Relaxed structures: In0.5Ga0.5As/AlAs0.375Sb0.625 on InP(001)

Each layer is strained to the substrate's lattice, and an alloy is one quasirandom cell.

A superlattice of the two layers (Al24As35Ga12In12Sb13), relaxed in r2SCAN:
96
Lattice="8.3226 0 0 0 8.3226 0 0 0 35.72" pbc="T T T"
Ga 4.147 4.166 0.548
Ga 0.01 4.112 0.601
Ga 4.15 8.315 0.572
In 0.006 0.059 0.669
As 2.094 4.143 1.938
As 6.223 4.22 1.959
As 2.215 0.015 2.068
As 6.107 8.243 2.088
Ga 6.194 6.192 3.485
In 2.148 2.124 3.597
In 6.181 2.113 3.558
In 2.115 6.199 3.556
As 8.194 6.236 4.932
As 8.316 2.072 5.07
As 4.281 6.13 5.062
As 4.176 2.188 5.236
Ga 4.209 4.21 6.615
In 8.283 4.197 6.586
In 4.203 8.272 6.614
In 8.273 8.273 6.594
As 2.184 4.27 8.02
As 6.144 4.167 8.136
As 2.074 8.208 8.137
As 6.242 0.001 8.254
Ga 2.121 6.2 9.544
Ga 6.212 6.208 9.55
In 2.117 2.114 9.552
Ga 6.204 2.121 9.564
As 8.319 6.13 10.856
As 8.211 2.195 10.971
As 4.176 6.235 10.98
As 4.274 2.079 11.09
Ga 4.207 4.195 12.413
Ga 8.273 4.207 12.385
Ga 4.217 8.281 12.417
In 8.274 8.283 12.364
As 2.071 4.172 13.677
As 2.169 8.315 13.752
As 6.247 4.275 13.866
As 6.164 8.207 13.942
In 2.081 2.104 15.271
In 2.098 6.222 15.301
In 6.241 2.098 15.375
Ga 6.225 6.222 15.419
As 8.281 6.239 16.848
As 0.049 2.082 16.924
As 4.112 2.096 16.907
As 4.205 6.226 16.879
Al 4.072 0.009 18.224
Al 0.097 8.305 18.246
Al 0.097 4.178 18.252
Al 4.072 4.155 18.253
Sb 6.233 0.016 19.734
Sb 6.239 4.145 19.747
As 2.091 4.165 19.729
As 2.097 8.318 19.717
Al 2.088 2.079 21.148
Al 2.154 6.244 21.113
Al 6.139 6.245 21.295
Al 6.242 2.078 21.351
As 0.048 2.08 22.635
As 4.117 2.08 22.635
Sb 0.032 6.245 22.714
As 4.102 6.243 22.657
Al 4.137 0.008 24.032
Al 4.137 4.154 24.032
Al 0.016 0.141 24.157
Al 0.016 4.023 24.157
Sb 2.118 0.047 25.71
Sb 6.2 0.046 25.703
Sb 2.119 4.116 25.713
Sb 6.2 4.118 25.706
Al 2.08 6.246 27.236
Al 6.247 6.245 27.278
Al 2.195 2.079 27.365
Al 6.114 2.079 27.4
Sb 0.023 2.082 28.872
As 4.125 2.073 28.872
Sb 0.035 6.245 28.883
Sb 4.134 6.251 28.866
Al 4.06 4.046 30.343
Al 4.064 0.118 30.377
Al 0.123 0.011 30.497
Al 0.122 4.156 30.493
As 2.136 0.049 31.938
Sb 6.214 0.048 31.921
As 2.152 4.12 31.912
Sb 6.194 4.121 31.888
Al 2.223 6.235 33.252
Al 2.112 2.098 33.408
Al 6.079 6.233 33.425
Al 6.236 2.101 33.56
Sb 0.032 6.174 34.731
As 0.035 2.163 34.824
As 4.146 2.076 34.892
As 4.105 6.246 34.867
